Relaxed structures: P63/m Nb3Te4(10-10) on I-42d AgInS2(101)

3 cells of Nb3Te4(10-10) on 3 of AgInS2(101), with [0001] along [1-3-1]; the film is strained by −0.7% and −4.4% in the plane and +2.2% along its normal. The learned potential PET-MAD placed the film on the substrate, for up to three pairs of terminations. DFT then relaxed up to 6 Å on each side of the interface, with the rest of the substrate held and the rest of the film rigid, and the same atoms of each slab alone.

The strained slab of P63/m Nb3Te4(10-10) alone (36 Nb and 48 Te atoms), relaxed in r2SCAN+rVV10:
84
Lattice="8.8153 6.3365 0 -8.8153 6.3365 0 0 0 30.24" pbc="T T F"
Nb 0.294 2.742 6.519
Nb 3.233 4.854 6.519
Nb 6.171 6.967 6.52
Te -6.966 6.886 6.556
Te -4.028 8.998 6.556
Te -1.09 11.111 6.557
Te -2.091 2.967 7.865
Te 0.848 5.079 7.864
Te 3.786 7.192 7.865
Nb -0.456 0.665 8.166
Nb 2.481 2.777 8.166
Nb 5.42 4.889 8.167
Te -4.973 7.125 9.94
Te -2.035 9.237 9.94
Te 0.904 11.349 9.94
Te 0.614 2.295 10.413
Te 3.553 4.407 10.413
Te 6.491 6.519 10.413
Te -4.696 3.527 10.49
Te -1.758 5.639 10.49
Te 1.181 7.751 10.49
Nb -2.066 2.958 11.01
Nb 0.872 5.07 11.01
Nb 3.811 7.182 11.01
Nb -6.11 5.601 11.971
Nb -3.171 7.713 11.971
Nb -0.233 9.825 11.971
Nb -0.054 0.092 12.149
Nb 2.885 2.204 12.149
Nb 5.823 4.316 12.149
Nb -1.171 4.869 13.107
Nb 1.767 6.981 13.107
Nb 4.706 9.094 13.107
Te -1.472 2.185 13.619
Te 1.467 4.297 13.619
Te 4.405 6.409 13.619
Te -3.844 5.527 13.708
Te -0.906 7.639 13.708
Te 2.032 9.751 13.708
Te -7.068 7.035 14.196
Te -4.13 9.147 14.196
Te -1.192 11.259 14.196
Nb -5.658 4.974 15.887
Nb -2.719 7.086 15.887
Nb 0.219 9.198 15.887
Te -1.131 4.811 16.206
Te 1.808 6.923 16.206
Te 4.746 9.035 16.206
Te -5.031 7.213 17.43
Te -2.092 9.325 17.43
Te 0.846 11.437 17.43
Nb -3.442 4.942 17.745
Nb -0.504 7.054 17.745
Nb 2.435 9.166 17.745
Te -2.099 2.986 19.558
Te 0.839 5.098 19.558
Te 3.777 7.21 19.558
Te 1.102 1.52 19.819
Te 4.04 3.632 19.819
Te 6.979 5.745 19.819
Te -5.308 4.457 19.917
Te -2.369 6.569 19.917
Te 0.569 8.681 19.917
Nb -5.054 7.246 20.427
Nb -2.115 9.358 20.427
Nb 0.823 11.47 20.427
Nb -0.265 3.531 21.577
Nb 2.674 5.643 21.577
Nb 5.612 7.755 21.577
Nb -3.097 4.448 21.71
Nb -0.159 6.56 21.71
Nb 2.78 8.672 21.71
Nb -7.183 7.148 22.387
Nb -4.244 9.261 22.387
Nb -1.306 11.373 22.387
Te -4.581 6.614 23.154
Te -1.643 8.726 23.154
Te 1.296 10.838 23.154
Te -0.946 1.333 23.402
Te 1.993 3.445 23.402
Te 4.931 5.557 23.402
Te -1.266 4.993 23.699
Te 1.673 7.106 23.699
Te 4.611 9.218 23.699

The interface (30 Ag, 30 In, 36 Nb, 60 S and 48 Te atoms), relaxed in r2SCAN+rVV10:
204
Lattice="8.8153 6.3365 0 -8.8153 6.3365 0 0 0 57.6" pbc="T T F"
S -4.534 4.84 7.035
S 1.343 4.84 7.035
S -1.595 11.176 7.035
S -1.465 2.443 7.941
S -4.404 8.779 7.941
S 1.473 8.779 7.941
In -5.5 6.646 8.238
In 0.377 6.646 8.238
In 6.254 6.646 8.238
In -2.928 4.234 8.754
In 2.949 4.234 8.754
In 0.01 10.57 8.754
S -7.504 6.24 9.548
S -1.627 6.24 9.548
S 4.25 6.24 9.548
Ag -0.201 1.953 10.058
Ag -3.14 8.29 10.058
Ag 2.737 8.29 10.058
S -4.314 3.68 10.769
S 1.563 3.679 10.769
S -1.376 10.016 10.769
Ag -5.857 5.591 11.388
Ag 0.02 5.591 11.388
Ag 5.897 5.591 11.388
S -1.469 1.238 12.14
S -4.408 7.574 12.14
S 1.469 7.574 12.14
In -2.938 3.134 12.738
In 2.938 3.134 12.738
In 0 9.471 12.738
S -1.529 5.059 13.389
S 4.348 5.059 13.389
S 1.409 11.396 13.389
In 0 0.647 14.04
In -2.938 6.984 14.04
In 2.938 6.984 14.04
S 1.469 2.544 14.637
S -1.469 8.881 14.637
S 4.408 8.881 14.637
Ag -5.877 4.497 15.341
Ag 0 4.497 15.341
Ag 5.877 4.497 15.341
S -4.348 6.422 15.992
S 1.529 6.422 15.992
S 7.406 6.422 15.992
Ag -5.877 8.347 16.643
Ag 0 8.347 16.643
Ag 5.877 8.347 16.643
S -1.469 3.963 17.347
S 4.408 3.963 17.347
S 1.469 10.299 17.347
In -2.938 5.86 17.945
In 2.938 5.86 17.945
In 0 12.196 17.945
S 1.409 1.448 18.596
S -1.529 7.785 18.596
S 4.348 7.785 18.596
In 0 3.373 19.246
In -2.938 9.709 19.246
In 2.938 9.709 19.246
S -4.408 5.27 19.844
S 1.469 5.27 19.844
S -1.469 11.606 19.844
Ag -5.877 7.222 20.548
Ag 0 7.222 20.548
Ag 5.877 7.222 20.548
S -1.409 2.811 21.199
S -4.348 9.147 21.199
S 1.529 9.147 21.199
Ag -2.938 4.735 21.85
Ag 2.938 4.735 21.85
Ag 0 11.072 21.85
S -7.346 6.688 22.554
S -1.469 6.688 22.554
S 4.408 6.688 22.554
In 0 2.248 23.151
In -2.938 8.585 23.151
In 2.938 8.585 23.151
S -4.468 4.173 23.802
S 1.409 4.173 23.802
S -1.529 10.51 23.802
In -5.877 6.098 24.453
In 0 6.098 24.453
In 5.877 6.098 24.453
S -1.469 1.659 25.051
S -4.408 7.995 25.051
S 1.469 7.995 25.051
Ag -2.938 3.611 25.755
Ag 2.938 3.611 25.755
Ag 0 9.948 25.755
S -7.286 5.536 26.406
S -1.409 5.536 26.406
S 4.468 5.536 26.406
Ag 2.948 7.466 27.015
Ag -0.148 0.973 27.091
Ag -3.077 7.348 27.155
S 1.296 3.035 27.585
S -1.447 9.255 27.777
S 4.404 9.377 27.782
In 6.056 4.953 28.218
In -5.956 4.878 28.405
In -0.094 4.921 28.395
S 1.438 6.805 28.909
S 7.409 6.797 29.214
S -4.609 6.872 29.171
In 2.798 2.529 29.441
In -2.893 2.417 29.669
In -0.068 8.609 29.768
S 4.315 4.454 29.901
S -1.756 4.528 30.182
S 1.212 10.742 30.234
Ag 2.85 6.352 31.01
Ag -2.906 7.113 30.967
Ag 2.793 9.413 31.425
S 1.494 3.122 31.492
Ag 8.199 6.117 31.567
Ag 0.296 5.297 31.709
S 4.676 7.997 31.67
Ag -3.207 10.34 31.85
S -0.684 7.561 31.89
Nb 2.81 4.201 33.321
Nb 5.887 6.522 33.324
Nb 0.09 2.279 33.376
Te -7.154 6.35 33.557
Te -4.296 8.327 33.589
Te -1.191 10.482 33.632
Te 3.504 6.558 34.703
Te -2.314 2.422 34.783
Te 0.563 4.552 34.855
Nb 5.181 4.321 35.02
Nb 8.128 6.489 35.045
Nb 2.208 2.244 35.153
Te -5.225 6.564 36.832
Te -2.291 8.694 36.831
Te 0.647 10.807 36.833
Te 0.352 1.746 37.325
Te 3.31 3.862 37.302
Te 6.225 5.962 37.261
Te -2.014 5.085 37.387
Te 0.922 7.208 37.382
Te 3.859 9.303 37.366
Nb -2.327 2.399 37.893
Nb 0.626 4.524 37.909
Nb 3.548 6.624 37.893
Nb -6.366 5.051 38.861
Nb -3.427 7.164 38.861
Nb -0.489 9.276 38.861
Nb -6.187 7.991 39.039
Nb -3.248 10.103 39.039
Nb -0.31 12.215 39.039
Nb -1.427 4.32 39.996
Nb 1.511 6.432 39.996
Nb 4.45 8.544 39.996
Te -1.728 1.635 40.508
Te 1.211 3.747 40.508
Te 4.149 5.86 40.508
Te -4.101 4.978 40.598
Te -1.162 7.09 40.598
Te 1.776 9.202 40.598
Te -7.325 6.485 41.086
Te -4.386 8.597 41.086
Te -1.448 10.709 41.086
Nb -5.914 4.424 42.777
Nb -2.976 6.536 42.777
Nb -0.037 8.649 42.777
Te -1.387 4.261 43.095
Te 1.552 6.373 43.095
Te 4.49 8.485 43.095
Te -5.287 6.663 44.319
Te -2.348 8.775 44.319
Te 0.59 10.887 44.319
Nb -3.698 4.392 44.634
Nb -0.76 6.504 44.634
Nb 2.179 8.617 44.634
Te -2.356 2.436 46.448
Te 0.583 4.548 46.448
Te 3.521 6.66 46.448
Te 0.846 0.971 46.708
Te 3.784 3.083 46.708
Te 6.723 5.195 46.708
Te -2.626 6.019 46.806
Te 0.313 8.132 46.806
Te 3.251 10.244 46.806
Nb -5.31 6.697 47.317
Nb -2.372 8.809 47.317
Nb 0.567 10.921 47.317
Nb -0.521 2.981 48.467
Nb 2.417 5.093 48.467
Nb 5.356 7.206 48.467
Nb -3.353 3.898 48.599
Nb -0.415 6.011 48.599
Nb 2.524 8.123 48.599
Nb -7.439 6.599 49.276
Nb -4.5 8.711 49.276
Nb -1.562 10.823 49.276
Te -4.838 6.064 50.044
Te -1.899 8.177 50.044
Te 1.039 10.289 50.044
Te 1.736 2.895 50.291
Te 4.675 5.007 50.291
Te 7.613 7.119 50.291
Te -1.522 4.444 50.588
Te 1.416 6.556 50.588
Te 4.355 8.668 50.588

The interface (30 Ag, 30 In, 36 Nb, 60 S and 48 Te atoms), relaxed in r2SCAN+rVV10:
204
Lattice="8.8153 6.3365 0 -8.8153 6.3365 0 0 0 57.6" pbc="T T F"
S -4.534 4.84 6.725
S 1.343 4.84 6.725
S -1.595 11.176 6.725
S -1.465 2.443 7.63
S -4.404 8.779 7.63
S 1.473 8.779 7.63
In -5.5 6.646 7.927
In 0.377 6.646 7.927
In 6.254 6.646 7.927
In -2.928 4.234 8.443
In 2.949 4.234 8.443
In 0.01 10.57 8.443
S -7.504 6.24 9.237
S -1.627 6.24 9.237
S 4.25 6.24 9.237
Ag -0.201 1.953 9.747
Ag -3.14 8.29 9.747
Ag 2.737 8.29 9.747
S -4.314 3.68 10.458
S 1.563 3.679 10.458
S -1.376 10.016 10.458
Ag -5.857 5.591 11.077
Ag 0.02 5.591 11.077
Ag 5.897 5.591 11.077
S -1.469 1.238 11.83
S -4.408 7.574 11.83
S 1.469 7.574 11.83
In -2.938 3.134 12.427
In 2.938 3.134 12.427
In 0 9.471 12.427
S -1.529 5.059 13.078
S 4.348 5.059 13.078
S 1.409 11.396 13.078
In 0 0.647 13.729
In -2.938 6.984 13.729
In 2.938 6.984 13.729
S 1.469 2.544 14.326
S -1.469 8.881 14.326
S 4.408 8.881 14.326
Ag -5.877 4.497 15.031
Ag 0 4.497 15.031
Ag 5.877 4.497 15.031
S -4.348 6.422 15.681
S 1.529 6.422 15.681
S 7.406 6.422 15.681
Ag -5.877 8.347 16.332
Ag 0 8.347 16.332
Ag 5.877 8.347 16.332
S -1.469 3.963 17.036
S 4.408 3.963 17.036
S 1.469 10.299 17.036
In -2.938 5.86 17.634
In 2.938 5.86 17.634
In 0 12.196 17.634
S 1.409 1.448 18.285
S -1.529 7.785 18.285
S 4.348 7.785 18.285
In 0 3.373 18.936
In -2.938 9.709 18.936
In 2.938 9.709 18.936
S -4.408 5.27 19.533
S 1.469 5.27 19.533
S -1.469 11.606 19.533
Ag -5.877 7.222 20.237
Ag 0 7.222 20.237
Ag 5.877 7.222 20.237
S -1.409 2.811 20.888
S -4.348 9.147 20.888
S 1.529 9.147 20.888
Ag -2.938 4.735 21.539
Ag 2.938 4.735 21.539
Ag 0 11.072 21.539
S -7.346 6.688 22.243
S -1.469 6.688 22.243
S 4.408 6.688 22.243
In 0 2.248 22.841
In -2.938 8.585 22.841
In 2.938 8.585 22.841
S -4.468 4.173 23.492
S 1.409 4.173 23.492
S -1.529 10.51 23.492
In -5.877 6.098 24.142
In 0 6.098 24.142
In 5.877 6.098 24.142
S -1.469 1.659 24.74
S -4.408 7.995 24.74
S 1.469 7.995 24.74
Ag -2.938 3.611 25.444
Ag 2.938 3.611 25.444
Ag 0 9.948 25.444
S -7.286 5.536 26.095
S -1.409 5.536 26.095
S 4.468 5.536 26.095
Ag -2.835 7.524 26.675
Ag 3.019 7.529 26.711
Ag -0.033 1.081 26.783
S 1.414 3.085 27.383
S -1.475 9.51 27.427
S 4.466 9.435 27.55
In -5.82 5.015 28.03
In -0.039 4.947 28.076
In 5.797 4.974 28.095
S 1.399 6.91 28.606
S -4.413 6.966 28.582
S 7.117 6.977 28.652
In 2.89 2.505 29.279
In 0.033 8.887 29.279
In -3.032 2.531 29.601
S 4.21 4.527 29.944
S 1.48 10.813 29.923
S -1.485 4.439 30.042
Ag 0.205 0.408 30.078
Ag -2.615 6.769 30.248
Ag 3.029 6.911 30.419
Ag -2.979 9.578 31.148
S 1.933 1.596 31.277
S -0.998 8.272 31.355
Ag -0.061 3.031 31.5
Ag 3.039 9.828 31.5
S 4.749 8.07 31.692
Te -1.19 6.006 33.747
Te -4.09 8.154 33.731
Te 1.792 4.035 33.797
Te -4.435 4.573 34.034
Te -1.414 2.423 34.064
Te -7.356 6.623 34.153
Te 5.104 5.522 34.263
Te 2.105 7.676 34.255
Te -0.792 9.773 34.378
Nb 4.75 8.198 34.876
Nb 7.69 6.098 35.033
Nb 1.813 10.323 35.032
Nb 3.659 3.393 35.738
Nb -2.235 7.632 35.746
Nb 0.633 5.585 35.776
Nb 0.802 2.491 35.883
Nb -2.177 4.594 35.872
Nb -5.103 6.72 35.879
Nb 5.605 6.231 36.97
Nb 2.648 8.349 36.958
Nb -0.281 10.479 37.06
Te -3.527 2.594 37.496
Te 2.914 5.564 37.491
Te -0.032 7.692 37.533
Te -2.967 9.788 37.523
Te -0.58 0.517 37.614
Te -6.438 4.715 37.614
Te 2.636 1.97 37.904
Te -0.324 4.082 37.902
Te -3.249 6.184 37.901
Nb 3.965 3.911 39.697
Nb 1.027 6.023 39.697
Nb -1.912 8.136 39.697
Te 5.554 6.186 40.016
Te 2.616 8.299 40.016
Te -0.323 10.411 40.016
Te 1.654 3.785 41.24
Te -1.285 5.897 41.24
Te -4.223 8.009 41.24
Nb 3.242 6.055 41.555
Nb 0.304 8.168 41.555
Nb -2.635 10.28 41.555
Te 7.59 6.006 43.253
Te 4.652 8.119 43.253
Te 1.713 10.231 43.253
Te 4.368 4.498 43.734
Te 1.429 6.611 43.734
Te -1.509 8.723 43.734
Te -0.949 3.271 43.827
Te -3.887 5.383 43.827
Te -6.826 7.495 43.827
Nb 1.691 3.845 44.339
Nb -1.247 5.957 44.339
Nb -4.186 8.069 44.339
Nb 6.452 7.508 45.298
Nb 3.513 9.62 45.298
Nb 0.575 11.733 45.298
Nb 3.692 6.681 45.476
Nb 0.754 8.793 45.476
Nb -2.184 10.905 45.476
Nb 2.575 1.916 46.436
Nb -0.363 4.028 46.436
Nb -3.301 6.14 46.436
Te -0.102 1.252 47.037
Te -3.04 3.364 47.037
Te 2.27 4.604 46.962
Te -5.979 5.476 47.037
Te -0.668 6.716 46.962
Te -3.607 8.829 46.962
Te 5.493 6.093 47.511
Te 2.554 8.205 47.511
Te -0.384 10.317 47.511
Nb -1.923 1.797 49.251
Nb -4.861 3.909 49.251
Nb -7.8 6.022 49.251
Te 2.658 2 49.595
Te -0.281 4.112 49.595
Te -3.219 6.224 49.595
Nb 0.231 1.718 50.903
Nb -2.708 3.83 50.903
Nb -5.646 5.942 50.903
Te 7.494 5.866 50.862
Te 4.556 7.978 50.862
Te 1.618 10.09 50.862

The strained slab of P63/m Nb3Te4(10-10) alone (36 Nb and 48 Te atoms), relaxed in r2SCAN+rVV10:
84
Lattice="8.8153 6.3365 0 -8.8153 6.3365 0 0 0 30.24" pbc="T T F"
Te 1.799 3.959 6.517
Te -1.14 6.071 6.517
Te -4.078 8.183 6.517
Te -1.445 2.434 6.857
Te -4.384 4.546 6.857
Te -7.322 6.659 6.857
Te 5.118 5.588 7.107
Te 2.18 7.701 7.107
Te -0.758 9.813 7.107
Nb 7.723 6.131 7.835
Nb 4.785 8.243 7.835
Nb 1.847 10.355 7.835
Nb 3.652 3.44 8.52
Nb 0.714 5.552 8.52
Nb -2.225 7.664 8.52
Nb 0.802 2.513 8.649
Nb -2.136 4.625 8.649
Nb -5.075 6.737 8.649
Nb 5.626 6.266 9.821
Nb 2.687 8.378 9.821
Nb -0.251 10.491 9.821
Te 2.933 5.583 10.304
Te -0.006 7.695 10.304
Te -2.944 9.807 10.304
Te -0.542 0.527 10.42
Te -3.481 2.64 10.42
Te -6.419 4.752 10.42
Te 2.654 1.99 10.671
Te -0.284 4.102 10.671
Te -3.223 6.214 10.671
Nb 3.981 3.917 12.493
Nb 1.043 6.029 12.493
Nb -1.896 8.141 12.493
Te 5.57 6.192 12.811
Te 2.632 8.305 12.811
Te -0.307 10.417 12.811
Te 1.67 3.79 14.035
Te -1.268 5.903 14.035
Te -4.207 8.015 14.035
Nb 3.258 6.061 14.35
Nb 0.32 8.173 14.35
Nb -2.618 10.286 14.35
Te 7.606 6.012 16.048
Te 4.668 8.124 16.048
Te 1.73 10.236 16.048
Te 4.384 4.504 16.53
Te 1.445 6.616 16.53
Te -1.493 8.728 16.53
Te -0.933 3.276 16.623
Te -3.871 5.389 16.623
Te -6.81 7.501 16.623
Nb 1.707 3.851 17.135
Nb -1.231 5.963 17.135
Nb -4.17 8.075 17.135
Nb 6.468 7.514 18.094
Nb 3.529 9.626 18.094
Nb 0.591 11.739 18.094
Nb 3.708 6.687 18.271
Nb 0.77 8.799 18.271
Nb -2.168 10.911 18.271
Nb 2.592 1.922 19.231
Nb -0.347 4.034 19.231
Nb -3.285 6.146 19.231
Te -0.086 1.257 19.833
Te -3.024 3.37 19.833
Te 2.286 4.61 19.757
Te -5.963 5.482 19.833
Te -0.652 6.722 19.757
Te -3.591 8.835 19.757
Te 5.509 6.099 20.306
Te 2.57 8.211 20.306
Te -0.368 10.323 20.306
Nb -1.907 1.803 22.046
Nb -4.845 3.915 22.046
Nb -7.784 6.027 22.046
Te 2.674 2.006 22.391
Te -0.265 4.118 22.391
Te -3.203 6.23 22.391
Nb 0.247 1.724 23.698
Nb -2.692 3.836 23.698
Nb -5.63 5.948 23.698
Te 7.51 5.872 23.657
Te 4.572 7.984 23.657
Te 1.634 10.096 23.657
